Relaxed structures from a DFT study of Sn on Si's site at the Si core of the basal 30° Shockley partial in SiC (P63mc)

They can include metastable forms and reference structures, such as a clean host or a free molecule. Learned potentials proposed many of the starting structures, and made any amorphous part.

The defect in the dipole's cell (C448Si447Sn, charge +1, net moment 1 μB), relaxed in r2SCAN:
896
Lattice="19.1785 -20.1684 -0.681 18.2296 20.1684 0.7312 0 0 12.3107" pbc="T T T"
Si 11.869 0.266 0.046
Si 17.144 0.312 0.033
Si 20.806 -2.202 0.132
C 15.396 -0.329 0.088
C 17.27 -17.956 0.188
Si 20.837 -17.332 0.193
C 20.887 -15.442 0.247
C 20.892 -5.355 0.239
Si 19.099 -4.729 0.228
C 19.045 -2.834 0.158
C 24.389 -2.809 0.165
Si 15.489 -2.218 0.193
Si 26.149 -2.159 0.171
C 15.553 -15.431 0.283
Si 19.115 -14.808 0.258
C 19.14 -12.913 0.289
C 24.501 -12.928 0.311
Si 15.587 -12.283 0.323
Si 20.925 -12.291 0.289
C 15.592 -10.4 0.324
C 20.93 -10.399 0.3
Si 17.369 -9.77 0.3
Si 22.712 -9.767 0.32
C 17.361 -7.878 0.283
C 22.703 -7.864 0.313
Si 15.581 -7.258 0.297
Si 20.915 -7.247 0.281
C 15.561 -5.374 0.271
C 26.263 -5.327 0.338
Si 13.78 -4.754 0.311
Si 24.456 -4.708 0.267
C 13.741 -2.861 0.275
Si 10.25 -2.317 0.336
C 13.806 -12.896 0.363
C 10.257 -10.386 0.427
C 26.287 -10.407 0.38
Si 12.037 -9.769 0.375
Si 28.07 -9.774 0.447
C 12.033 -7.889 0.356
Si 10.253 -7.282 0.417
Si 26.276 -7.231 0.379
C 10.249 -5.412 0.421
C 30.021 -2.868 0.438
C 28.065 -7.858 0.471
Si 8.479 -4.783 0.495
Si 29.911 -4.735 0.504
C 8.487 -2.905 0.534
C 31.686 -5.369 0.588
Si 5 -2.221 0.649
Si 8.667 0.248 0.591
C 3.222 -2.844 0.664
Si 31.779 -2.2 0.656
C 5.074 -0.327 0.747
C 31.878 -0.296 0.83
Si 3.327 0.313 0.775
Si 35.424 0.322 0.832
Si 30.163 0.399 0.903
C 3.426 2.203 0.871
Si 7.051 2.787 0.936
C 8.848 2.114 0.988
C 30.213 2.282 1.011
Si 33.744 2.85 0.958
C 7.09 4.684 0.994
Si 5.304 5.336 0.962
Si 7.112 7.856 1.037
Si 28.483 2.992 1.139
Si 10.698 5.295 1.12
Si 32.022 5.386 1.066
C 10.691 7.21 1.121
C 28.49 4.84 1.162
Si 26.707 5.432 1.243
C 26.707 7.304 1.233
Si 12.473 7.85 1.204
Si 28.487 7.912 1.172
C 12.466 9.752 1.213
Si 24.926 10.403 1.228
C 24.929 12.283 1.223
Si 12.48 12.91 1.243
C 24.997 2.255 1.324
C 12.498 4.683 1.257
C 23.181 4.755 1.326
Si 16.077 5.349 1.327
Si 21.401 5.375 1.344
C 16.054 7.245 1.282
C 21.384 7.266 1.31
Si 17.828 7.876 1.304
Si 23.152 7.902 1.285
C 17.819 9.764 1.291
C 23.15 9.779 1.266
Si 14.252 10.384 1.259
Si 19.597 10.4 1.292
C 14.259 12.284 1.279
C 19.606 12.292 1.298
Si 17.83 12.914 1.306
Si 23.159 12.911 1.269
C 17.856 14.804 1.336
C 23.175 14.793 1.299
Si 16.086 15.436 1.334
Si 21.412 15.432 1.335
Si 25.067 0.355 1.449
C 14.341 2.19 1.423
C 19.707 2.216 1.432
Si 12.524 2.785 1.353
Si 17.916 2.837 1.429
Si 23.219 2.869 1.377
C 17.866 4.726 1.359
C 16.137 17.334 1.395
Si 17.928 17.963 1.414
C 23.341 -0.299 1.535
Si 19.805 0.321 1.54
C 18.003 19.859 1.491
C 18.06 -0.321 1.578
Si 14.452 0.299 1.601
C 19.931 -17.959 1.717
Si 18.17 -17.327 1.736
C 16.391 -2.845 1.732
C 21.716 -2.824 1.694
Si 18.146 -2.21 1.687
Si 23.48 -2.187 1.686
C 12.663 -0.351 1.694
C 18.215 -15.438 1.791
Si 16.449 -14.801 1.822
Si 21.793 -14.816 1.795
C 21.818 -12.917 1.826
Si 18.253 -12.288 1.832
Si 23.606 -12.297 1.848
C 18.259 -10.401 1.838
Si 20.038 -9.768 1.836
C 14.694 -7.878 1.846
C 20.029 -7.872 1.822
Si 18.246 -7.252 1.815
C 18.223 -5.364 1.779
C 23.574 -5.338 1.815
Si 16.438 -4.738 1.792
Si 21.773 -4.721 1.773
C 26.996 -2.793 1.773
Si 12.827 -2.233 1.807
C 16.471 -12.91 1.853
Si 12.925 -12.267 1.913
C 12.927 -10.393 1.906
C 23.608 -10.399 1.865
Si 14.703 -9.767 1.866
Si 25.391 -9.767 1.91
C 25.383 -7.855 1.914
Si 12.913 -7.263 1.882
Si 23.593 -7.237 1.857
C 12.894 -5.377 1.866
Si 11.113 -4.756 1.943
Si 27.144 -4.694 1.887
Si 9.364 -9.77 1.975
C 9.362 -7.896 1.961
Si 7.59 -7.273 2.022
Si 28.964 -7.222 2.028
C 7.598 -5.399 2.044
C 28.972 -5.295 2.041
C 11.067 -2.83 1.95
Si 5.839 -4.748 2.104
Si 7.666 -2.258 2.116
Sn 29.006 -2.162 2.136
Si 32.586 -4.73 2.154
C 5.877 -2.855 2.162
C 32.631 -2.826 2.22
Si 2.351 -2.208 2.213
C 7.827 -0.367 2.194
Si 34.437 -2.203 2.261
C 2.42 -0.313 2.291
Si 0.669 0.319 2.313
Si 6.026 0.287 2.275
C 34.525 -0.306 2.361
Si 32.772 0.331 2.398
Si 27.625 0.603 2.368
C 6.126 2.175 2.443
Si 4.345 2.819 2.427
C 29.301 -0.1 2.478
C 32.848 2.223 2.493
C 4.394 4.712 2.485
Si 9.781 2.726 2.618
Si 31.105 2.882 2.562
C 9.792 4.645 2.623
C 31.128 4.764 2.613
Si 8.001 5.307 2.557
C 8.008 7.22 2.582
Si 9.793 7.846 2.65
C 27.609 2.408 2.709
Si 29.373 5.431 2.693
C 29.376 7.303 2.704
C 9.787 9.752 2.675
Si 11.569 10.389 2.742
Si 25.843 2.942 2.828
C 25.822 4.806 2.802
Si 13.395 5.328 2.798
Si 24.048 5.407 2.847
C 13.376 7.229 2.758
C 24.041 7.288 2.822
Si 15.155 7.863 2.809
Si 20.493 7.886 2.846
Si 25.815 7.91 2.778
C 15.146 9.756 2.805
C 20.487 9.771 2.829
C 25.815 9.781 2.759
Si 16.927 10.393 2.827
Si 22.262 10.405 2.81
C 11.569 12.3 2.768
C 16.935 12.29 2.84
C 22.269 12.292 2.81
Si 15.157 12.911 2.827
Si 20.497 12.915 2.838
C 11.607 2.135 2.896
C 22.358 2.231 2.937
C 15.192 4.713 2.867
C 20.528 4.736 2.896
Si 18.744 5.362 2.891
C 18.722 7.255 2.85
C 15.182 14.806 2.858
C 20.519 14.802 2.868
Si 18.752 15.435 2.885
C 18.798 17.33 2.943
C 26.06 -0.243 3.011
C 17.038 2.206 2.977
Si 15.238 2.824 2.95
Si 20.574 2.849 2.956
C 15.404 -0.334 3.132
C 20.703 -0.311 3.101
Si 17.148 0.311 3.091
Si 22.447 0.338 3.056
C 19.045 -2.833 3.24
Si 20.807 -2.2 3.216
C 17.272 -17.956 3.266
Si 20.838 -17.333 3.268
C 20.888 -15.442 3.324
Si 19.115 -14.808 3.335
C 15.562 -5.374 3.345
C 20.892 -5.354 3.32
Si 19.099 -4.729 3.307
C 13.742 -2.866 3.332
C 24.408 -2.79 3.273
Si 15.489 -2.221 3.258
Si 26.176 -2.131 3.28
Si 11.792 0.255 3.295
C 15.554 -15.431 3.361
C 13.807 -12.897 3.441
C 19.14 -12.913 3.366
C 24.499 -12.925 3.388
Si 15.587 -12.283 3.4
Si 20.926 -12.291 3.366
C 15.592 -10.401 3.398
C 20.93 -10.399 3.377
Si 17.369 -9.77 3.377
Si 22.712 -9.767 3.398
C 12.033 -7.89 3.433
C 17.361 -7.878 3.359
C 22.702 -7.865 3.392
Si 15.582 -7.259 3.375
Si 20.915 -7.246 3.36
C 26.268 -5.316 3.434
Si 13.781 -4.756 3.383
Si 24.464 -4.698 3.355
C 10.256 -10.386 3.506
C 26.287 -10.406 3.458
Si 12.037 -9.769 3.451
Si 28.07 -9.773 3.523
C 28.065 -7.857 3.548
Si 10.253 -7.283 3.485
Si 26.278 -7.226 3.466
C 10.248 -5.414 3.491
Si 8.476 -4.788 3.584
Si 29.915 -4.723 3.646
C 8.475 -2.916 3.645
Si 10.229 -2.315 3.597
C 31.686 -5.365 3.672
C 3.222 -2.844 3.735
Si 5.001 -2.221 3.718
C 30.037 -2.854 3.839
Si 31.793 -2.192 3.8
C 5.083 -0.326 3.79
Si 3.33 0.312 3.832
Si 8.594 0.263 3.84
C 31.879 -0.29 3.937
Si 35.429 0.322 3.913
C 3.428 2.202 3.946
Si 30.15 0.403 4.018
Si 7.037 2.802 4.021
Si 33.746 2.851 4.036
Si 5.3 5.341 4.04
C 8.812 2.139 4.084
C 30.222 2.275 4.122
C 7.082 4.694 4.073
Si 32.024 5.386 4.146
Si 7.111 7.857 4.115
C 10.218 -0.506 4.158
Si 28.49 2.951 4.224
C 28.487 4.815 4.25
Si 10.7 5.295 4.194
C 10.691 7.21 4.197
C 12.504 4.688 4.328
Si 26.71 5.426 4.321
C 26.709 7.3 4.311
Si 12.474 7.85 4.281
Si 28.487 7.914 4.252
C 12.466 9.752 4.29
C 23.15 9.779 4.344
Si 14.251 10.385 4.337
Si 24.926 10.404 4.305
C 24.93 12.284 4.299
Si 12.479 12.911 4.322
Si 23.159 12.911 4.345
C 25.001 2.269 4.398
Si 12.537 2.796 4.425
C 17.865 4.725 4.438
C 23.182 4.757 4.403
Si 16.075 5.348 4.406
Si 21.401 5.377 4.422
C 16.053 7.244 4.361
C 21.384 7.266 4.388
Si 17.828 7.876 4.382
Si 23.152 7.902 4.363
C 17.819 9.764 4.369
Si 19.597 10.399 4.37
C 14.258 12.285 4.357
C 19.606 12.292 4.376
Si 17.83 12.914 4.384
C 17.856 14.804 4.415
C 23.176 14.793 4.372
Si 16.086 15.436 4.413
Si 21.412 15.432 4.41
Si 25.114 0.385 4.509
C 14.357 2.191 4.495
C 19.704 2.216 4.51
Si 17.913 2.836 4.507
Si 23.219 2.873 4.453
C 16.137 17.333 4.474
Si 17.928 17.963 4.492
C 23.375 -0.287 4.608
Si 19.795 0.321 4.619
C 18.005 19.859 4.572
C 18.042 -0.319 4.658
Si 14.536 0.298 4.663
C 19.935 -17.96 4.795
Si 18.172 -17.328 4.814
C 16.38 -2.841 4.811
C 21.722 -2.819 4.776
Si 18.138 -2.208 4.765
Si 23.487 -2.178 4.772
C 12.847 -0.366 4.75
C 18.217 -15.439 4.869
Si 16.45 -14.801 4.9
Si 21.79 -14.812 4.873
C 16.471 -12.909 4.931
C 21.816 -12.915 4.904
Si 18.253 -12.288 4.91
Si 23.605 -12.297 4.926
C 18.258 -10.401 4.915
C 23.608 -10.399 4.944
Si 14.708 -9.773 4.943
Si 20.037 -9.769 4.913
C 14.705 -7.891 4.923
C 20.027 -7.872 4.9
Si 18.244 -7.252 4.892
Si 23.593 -7.236 4.934
C 12.927 -5.417 4.943
C 18.219 -5.363 4.857
C 23.575 -5.338 4.893
Si 16.433 -4.736 4.87
Si 21.776 -4.719 4.852
C 27.204 -2.735 4.884
Si 12.872 -2.26 4.881
Si 12.926 -12.267 4.991
C 12.928 -10.393 4.983
Si 25.391 -9.767 4.988
C 9.365 -7.888 5.04
C 25.383 -7.855 4.994
Si 12.93 -7.283 4.96
Si 11.153 -4.835 5.017
Si 27.188 -4.673 4.972
C 11.167 -3.007 5.019
Si 9.365 -9.766 5.053
Si 7.588 -7.275 5.101
Si 28.963 -7.239 5.109
C 7.591 -5.404 5.124
C 28.97 -5.337 5.13
Si 5.83 -4.754 5.182
Si 32.595 -4.728 5.236
C 5.845 -2.869 5.241
Si 7.603 -2.25 5.197
C 32.67 -2.83 5.319
Si 2.359 -2.208 5.291
Si 29.045 -2.168 5.252
Si 34.455 -2.202 5.349
C 7.615 -0.357 5.294
C 2.44 -0.313 5.368
C 34.536 -0.305 5.443
Si 0.679 0.318 5.391
Si 5.929 0.303 5.367
C 29.181 -0.263 5.502
Si 32.789 0.336 5.473
C 6.101 2.188 5.523
Si 4.335 2.831 5.507
C 32.855 2.226 5.575
Si 31.114 2.888 5.646
C 4.388 4.72 5.563
Si 8.003 5.308 5.633
Si 9.8 2.739 5.685
C 9.797 4.652 5.7
C 31.132 4.766 5.696
C 8.008 7.22 5.659
Si 9.793 7.845 5.727
C 27.598 2.364 5.785
Si 29.376 5.431 5.767
C 13.375 7.228 5.837
C 29.377 7.301 5.781
C 9.787 9.752 5.753
C 25.816 9.782 5.837
Si 11.57 10.387 5.82
C 11.57 12.295 5.846
C 10.244 -0.514 5.899
Si 25.831 2.936 5.91
C 15.19 4.712 5.948
C 25.825 4.798 5.882
Si 13.393 5.325 5.879
Si 24.049 5.405 5.925
C 18.722 7.255 5.928
C 24.043 7.286 5.9
Si 15.154 7.863 5.887
Si 20.493 7.887 5.924
Si 25.817 7.91 5.856
C 15.145 9.756 5.883
C 20.487 9.771 5.907
Si 16.927 10.392 5.905
Si 22.262 10.405 5.887
C 16.935 12.289 5.918
C 22.27 12.293 5.888
Si 15.157 12.91 5.906
Si 20.498 12.916 5.916
C 15.186 14.803 5.938
C 20.521 14.803 5.946
Si 27.619 0.554 6.002
C 11.638 2.154 5.955
C 22.359 2.232 6.013
Si 15.234 2.823 6.031
Si 20.574 2.85 6.033
C 20.528 4.737 5.973
Si 18.744 5.362 5.968
Si 18.754 15.436 5.963
C 18.802 17.331 6.021
C 25.993 -0.277 6.096
Si 22.454 0.34 6.125
C 17.035 2.207 6.059
C 15.394 -0.329 6.243
C 20.709 -0.31 6.172
Si 11.868 0.266 6.201
Si 17.143 0.312 6.188
C 17.274 -17.955 6.346
Si 20.838 -17.332 6.348
C 19.046 -2.833 6.316
C 24.435 -2.798 6.34
Si 15.488 -2.218 6.348
Si 20.808 -2.2 6.292
C 15.555 -15.43 6.441
C 20.888 -15.442 6.402
Si 19.116 -14.807 6.413
C 19.141 -12.913 6.444
Si 20.926 -12.291 6.444
C 17.36 -7.878 6.438
Si 20.914 -7.246 6.437
C 15.56 -5.374 6.426
C 20.892 -5.354 6.396
Si 19.1 -4.729 6.384
Si 24.47 -4.702 6.43
C 13.74 -2.861 6.43
Si 26.218 -2.158 6.357
C 13.807 -12.897 6.52
C 24.501 -12.929 6.466
Si 15.588 -12.283 6.479
C 15.592 -10.4 6.479
C 20.931 -10.399 6.455
C 26.286 -10.409 6.536
Si 12.036 -9.769 6.53
Si 17.369 -9.77 6.456
Si 22.712 -9.766 6.476
C 12.032 -7.889 6.511
C 22.702 -7.864 6.469
Si 15.581 -7.259 6.453
Si 26.281 -7.222 6.542
C 26.277 -5.305 6.506
Si 13.78 -4.754 6.466
Si 10.249 -2.317 6.492
C 10.257 -10.387 6.583
Si 28.069 -9.777 6.602
C 28.063 -7.864 6.628
Si 10.253 -7.282 6.572
C 10.249 -5.411 6.576
C 31.675 -5.351 6.748
Si 8.479 -4.782 6.65
Si 29.896 -4.709 6.696
C 8.487 -2.905 6.69
Si 8.667 0.248 6.746
C 3.223 -2.844 6.819
C 29.943 -2.803 6.778
Si 5.001 -2.221 6.804
Si 31.765 -2.197 6.847
C 5.075 -0.327 6.902
Si 3.327 0.313 6.93
C 31.876 -0.296 6.991
Si 35.43 0.323 6.993
C 3.426 2.203 7.026
Si 30.153 0.363 7.06
C 8.848 2.114 7.143
Si 7.051 2.786 7.091
Si 33.749 2.851 7.117
C 7.09 4.684 7.149
Si 5.304 5.336 7.117
C 30.21 2.251 7.182
Si 32.025 5.386 7.227
Si 7.111 7.855 7.193
Si 28.495 2.973 7.303
C 28.488 4.822 7.321
Si 10.698 5.295 7.275
C 10.691 7.21 7.276
Si 28.487 7.912 7.329
C 12.498 4.683 7.413
Si 26.708 5.427 7.4
C 16.053 7.245 7.438
C 26.709 7.299 7.389
Si 12.473 7.85 7.359
Si 23.153 7.9 7.441
C 12.465 9.751 7.368
C 17.819 9.765 7.447
C 23.15 9.778 7.421
Si 14.25 10.387 7.415
Si 19.597 10.399 7.447
Si 24.926 10.403 7.383
C 14.254 12.29 7.434
C 24.929 12.282 7.378
Si 12.474 12.918 7.399
Si 23.16 12.91 7.424
C 24.994 2.259 7.479
Si 12.524 2.785 7.509
Si 23.213 2.872 7.533
C 17.866 4.726 7.515
C 23.182 4.756 7.481
Si 16.076 5.349 7.483
Si 21.401 5.376 7.5
C 21.384 7.266 7.466
Si 17.828 7.876 7.459
C 19.606 12.292 7.454
Si 17.831 12.914 7.462
C 17.858 14.804 7.493
C 23.176 14.792 7.455
Si 16.089 15.436 7.492
Si 21.413 15.432 7.49
Si 25.069 0.369 7.612
C 14.341 2.19 7.578
C 19.705 2.217 7.586
Si 17.915 2.838 7.584
C 16.147 17.333 7.558
Si 17.934 17.963 7.573
C 18.007 19.859 7.65
C 18.057 -0.321 7.731
C 23.35 -0.297 7.69
Si 19.802 0.322 7.693
C 21.728 -2.822 7.849
Si 18.143 -2.21 7.841
Si 23.497 -2.187 7.845
C 12.663 -0.351 7.849
Si 14.451 0.299 7.756
C 19.934 -17.958 7.874
Si 18.173 -17.326 7.893
C 18.218 -15.438 7.947
C 18.221 -5.365 7.934
Si 16.437 -4.738 7.947
Si 21.776 -4.721 7.928
C 16.389 -2.845 7.887
Si 16.452 -14.8 7.978
Si 21.794 -14.816 7.95
C 16.472 -12.91 8.009
C 21.818 -12.917 7.981
Si 18.253 -12.288 7.988
Si 23.606 -12.297 8.003
C 18.259 -10.401 7.993
C 23.608 -10.4 8.02
Si 14.702 -9.767 8.021
Si 20.037 -9.769 7.991
C 14.693 -7.878 8.001
C 20.027 -7.873 7.977
Si 12.912 -7.263 8.038
Si 18.245 -7.252 7.97
Si 23.593 -7.236 8.011
C 12.893 -5.377 8.021
C 23.577 -5.337 7.969
C 27.199 -2.732 7.969
Si 12.827 -2.233 7.962
Si 12.925 -12.267 8.068
C 12.927 -10.393 8.061
Si 9.364 -9.77 8.13
Si 25.391 -9.767 8.064
C 9.362 -7.896 8.117
C 25.384 -7.854 8.069
Si 11.113 -4.756 8.098
Si 27.186 -4.672 8.053
C 11.066 -2.83 8.105
Si 7.59 -7.273 8.177
Si 28.964 -7.236 8.183
C 7.598 -5.399 8.2
C 28.972 -5.326 8.198
Si 5.84 -4.748 8.259
Si 32.587 -4.726 8.311
C 5.877 -2.855 8.317
Si 7.666 -2.258 8.271
Si 29.039 -2.176 8.286
C 7.827 -0.367 8.349
C 32.641 -2.826 8.38
Si 2.355 -2.208 8.369
Si 34.443 -2.203 8.419
C 2.423 -0.313 8.447
Si 6.027 0.287 8.431
C 34.521 -0.305 8.518
Si 0.672 0.32 8.47
C 29.227 -0.284 8.574
Si 32.768 0.333 8.554
C 6.126 2.174 8.598
C 32.848 2.222 8.65
Si 4.345 2.819 8.583
C 4.395 4.712 8.64
Si 27.608 0.551 8.651
Si 31.104 2.872 8.723
Si 8.001 5.306 8.712
C 8.008 7.218 8.737
Si 9.781 2.726 8.773
C 9.792 4.644 8.779
C 31.128 4.756 8.769
Si 9.793 7.844 8.805
C 9.787 9.75 8.831
C 27.607 2.361 8.859
Si 29.373 5.424 8.851
C 13.376 7.229 8.913
C 29.376 7.297 8.858
Si 25.816 7.909 8.934
C 25.815 9.779 8.914
Si 11.57 10.387 8.897
C 11.569 12.297 8.923
Si 25.834 2.93 8.991
C 15.192 4.713 9.022
C 25.826 4.794 8.958
Si 13.395 5.328 8.954
Si 18.743 5.362 9.046
Si 24.049 5.403 9.004
C 18.722 7.255 9.005
C 24.043 7.284 8.978
Si 15.155 7.865 8.965
Si 20.493 7.886 9.002
C 15.145 9.758 8.96
C 20.487 9.771 8.985
Si 16.927 10.393 8.983
Si 22.262 10.404 8.965
C 16.934 12.29 8.996
C 22.269 12.291 8.966
Si 15.155 12.913 8.983
Si 20.498 12.915 8.993
C 15.182 14.807 9.014
C 20.52 14.801 9.024
Si 18.755 15.435 9.041
C 11.607 2.135 9.051
C 17.038 2.206 9.132
C 22.354 2.231 9.09
Si 15.238 2.824 9.106
Si 20.572 2.85 9.111
C 20.527 4.737 9.051
C 18.805 17.329 9.099
C 20.697 -0.312 9.249
C 26.044 -0.256 9.173
Si 17.147 0.311 9.245
Si 22.439 0.337 9.208
C 15.403 -0.334 9.287
C 17.273 -17.955 9.421
Si 20.839 -17.333 9.424
C 19.043 -2.834 9.392
C 24.439 -2.792 9.416
Si 15.488 -2.221 9.413
Si 20.804 -2.201 9.366
Si 26.226 -2.143 9.44
C 15.555 -15.43 9.515
C 20.889 -15.442 9.479
Si 19.116 -14.808 9.49
C 19.141 -12.913 9.522
C 24.499 -12.926 9.544
Si 20.926 -12.291 9.522
C 20.93 -10.4 9.532
Si 17.369 -9.77 9.532
C 17.361 -7.878 9.514
C 22.701 -7.867 9.545
Si 15.581 -7.259 9.53
Si 20.914 -7.247 9.513
C 15.561 -5.375 9.5
C 20.89 -5.356 9.472
Si 13.781 -4.756 9.539
Si 19.098 -4.73 9.461
Si 24.471 -4.7 9.506
C 13.741 -2.866 9.487
Si 11.792 0.255 9.45
C 13.808 -12.896 9.595
Si 15.588 -12.282 9.554
C 15.592 -10.4 9.554
C 26.286 -10.41 9.612
Si 12.036 -9.769 9.606
Si 22.711 -9.768 9.552
C 12.033 -7.889 9.588
Si 10.252 -7.283 9.64
Si 26.28 -7.224 9.617
C 10.248 -5.414 9.646
C 26.276 -5.309 9.582
C 10.256 -10.386 9.66
Si 28.069 -9.778 9.678
C 28.063 -7.866 9.701
Si 8.476 -4.788 9.739
C 31.672 -5.35 9.824
Si 29.891 -4.708 9.766
C 8.475 -2.916 9.8
C 29.932 -2.8 9.811
Si 10.229 -2.315 9.752
C 3.224 -2.844 9.891
Si 5.002 -2.221 9.874
Si 31.753 -2.193 9.919
C 5.084 -0.326 9.946
Si 3.332 0.312 9.988
Si 8.594 0.263 9.995
C 31.845 -0.293 10.075
Si 35.428 0.324 10.067
C 3.429 2.202 10.101
Si 30.1 0.367 10.164
C 8.813 2.138 10.239
Si 7.037 2.802 10.176
Si 33.747 2.852 10.191
C 7.082 4.694 10.228
Si 5.3 5.341 10.195
C 10.218 -0.506 10.314
C 30.203 2.249 10.261
Si 10.7 5.295 10.35
Si 32.025 5.387 10.299
Si 7.111 7.854 10.27
Si 28.477 2.938 10.394
C 28.484 4.804 10.399
C 10.691 7.209 10.353
Si 12.474 7.849 10.436
Si 28.486 7.913 10.405
C 12.466 9.75 10.445
C 12.504 4.687 10.484
Si 26.709 5.423 10.479
C 16.053 7.244 10.515
C 21.384 7.266 10.543
C 26.709 7.298 10.466
Si 17.828 7.876 10.537
Si 23.152 7.901 10.518
C 17.819 9.764 10.524
C 23.15 9.778 10.498
Si 14.25 10.387 10.492
Si 19.597 10.399 10.525
Si 24.926 10.404 10.46
C 14.254 12.29 10.512
C 19.606 12.292 10.531
C 24.93 12.284 10.454
Si 12.473 12.918 10.477
Si 17.831 12.914 10.539
Si 23.16 12.911 10.5
C 23.176 14.793 10.528
C 24.993 2.262 10.553
Si 12.537 2.795 10.58
Si 23.215 2.871 10.608
C 17.864 4.725 10.593
C 23.181 4.755 10.558
Si 16.075 5.348 10.561
Si 21.401 5.376 10.577
C 17.858 14.803 10.57
Si 16.089 15.436 10.568
Si 21.413 15.432 10.566
C 16.146 17.333 10.625
Si 17.933 17.963 10.646
C 23.352 -0.292 10.748
Si 25.089 0.372 10.677
C 14.358 2.191 10.65
C 19.703 2.215 10.665
Si 17.913 2.836 10.662
C 18.005 19.86 10.727
C 18.04 -0.32 10.812
Si 14.537 0.298 10.818
Si 19.793 0.32 10.772
C 21.717 -2.823 10.919
Si 18.138 -2.209 10.919
Si 23.479 -2.182 10.91
C 12.848 -0.366 10.906
C 19.935 -17.96 10.95
Si 18.172 -17.328 10.97
C 18.217 -15.439 11.024
Si 21.79 -14.812 11.029
Si 18.244 -7.252 11.047
C 18.219 -5.364 11.012
C 23.572 -5.343 11.04
Si 16.433 -4.737 11.025
Si 21.774 -4.721 11.002
C 16.38 -2.842 10.966
C 27.188 -2.74 11.047
Si 12.873 -2.26 11.036
Si 16.45 -14.801 11.055
C 16.47 -12.909 11.086
C 21.816 -12.915 11.059
Si 12.926 -12.267 11.144
Si 18.253 -12.288 11.066
Si 23.605 -12.298 11.081
C 12.928 -10.392 11.138
C 18.258 -10.401 11.071
C 23.607 -10.401 11.099
Si 14.708 -9.773 11.098
Si 20.037 -9.769 11.069
Si 25.391 -9.77 11.14
C 14.705 -7.891 11.078
C 20.027 -7.872 11.055
C 25.382 -7.86 11.143
Si 12.93 -7.283 11.115
Si 23.592 -7.24 11.086
C 12.927 -5.417 11.099
Si 27.183 -4.677 11.129
Si 9.365 -9.766 11.208
C 9.365 -7.888 11.195
Si 11.153 -4.835 11.172
C 11.167 -3.007 11.175
Si 7.588 -7.275 11.256
Si 28.962 -7.241 11.255
C 7.591 -5.404 11.28
C 28.968 -5.341 11.264
Si 5.83 -4.755 11.338
Si 29.029 -2.161 11.332
Si 32.593 -4.729 11.384
C 5.845 -2.869 11.397
C 32.664 -2.829 11.437
Si 2.359 -2.208 11.447
Si 7.603 -2.25 11.353
C 7.615 -0.357 11.45
Si 34.451 -2.202 11.486
C 2.439 -0.313 11.523
Si 0.678 0.318 11.546
Si 5.93 0.303 11.522
C 34.525 -0.305 11.588
Si 32.774 0.335 11.62
C 29.156 -0.263 11.672
C 6.102 2.188 11.678
C 32.849 2.226 11.722
Si 4.335 2.831 11.663
C 4.388 4.72 11.719
Si 9.8 2.739 11.841
Si 31.107 2.889 11.788
C 31.131 4.768 11.839
Si 8.003 5.308 11.789
C 8.008 7.219 11.815
C 27.588 2.37 11.937
C 9.797 4.652 11.856
Si 29.375 5.432 11.918
C 29.377 7.303 11.931
Si 9.793 7.845 11.883
C 9.787 9.752 11.908
C 25.821 4.8 12.037
Si 13.393 5.324 12.035
C 13.375 7.227 11.992
Si 15.154 7.863 12.042
Si 25.816 7.911 12.01
C 15.145 9.756 12.037
C 25.816 9.783 11.991
Si 11.57 10.386 11.974
Si 22.262 10.405 12.042
C 11.57 12.295 12
C 22.27 12.293 12.043
C 10.245 -0.514 12.055
C 11.638 2.154 12.11
Si 25.833 2.934 12.063
C 15.19 4.712 12.103
C 20.528 4.736 12.128
Si 18.744 5.362 12.123
Si 24.048 5.405 12.081
C 18.722 7.255 12.082
C 24.042 7.287 12.055
Si 20.493 7.886 12.079
C 20.487 9.771 12.062
Si 16.927 10.392 12.06
C 16.935 12.289 12.073
Si 15.157 12.91 12.06
Si 20.498 12.916 12.071
C 15.186 14.803 12.09
C 20.521 14.803 12.101
Si 18.754 15.436 12.118
C 25.938 -0.29 12.213
C 17.036 2.206 12.214
C 22.358 2.23 12.169
Si 15.235 2.823 12.187
Si 20.574 2.849 12.189
C 18.802 17.331 12.176
C 20.704 -0.312 12.325
Si 22.449 0.336 12.277
Si 27.581 0.549 12.301
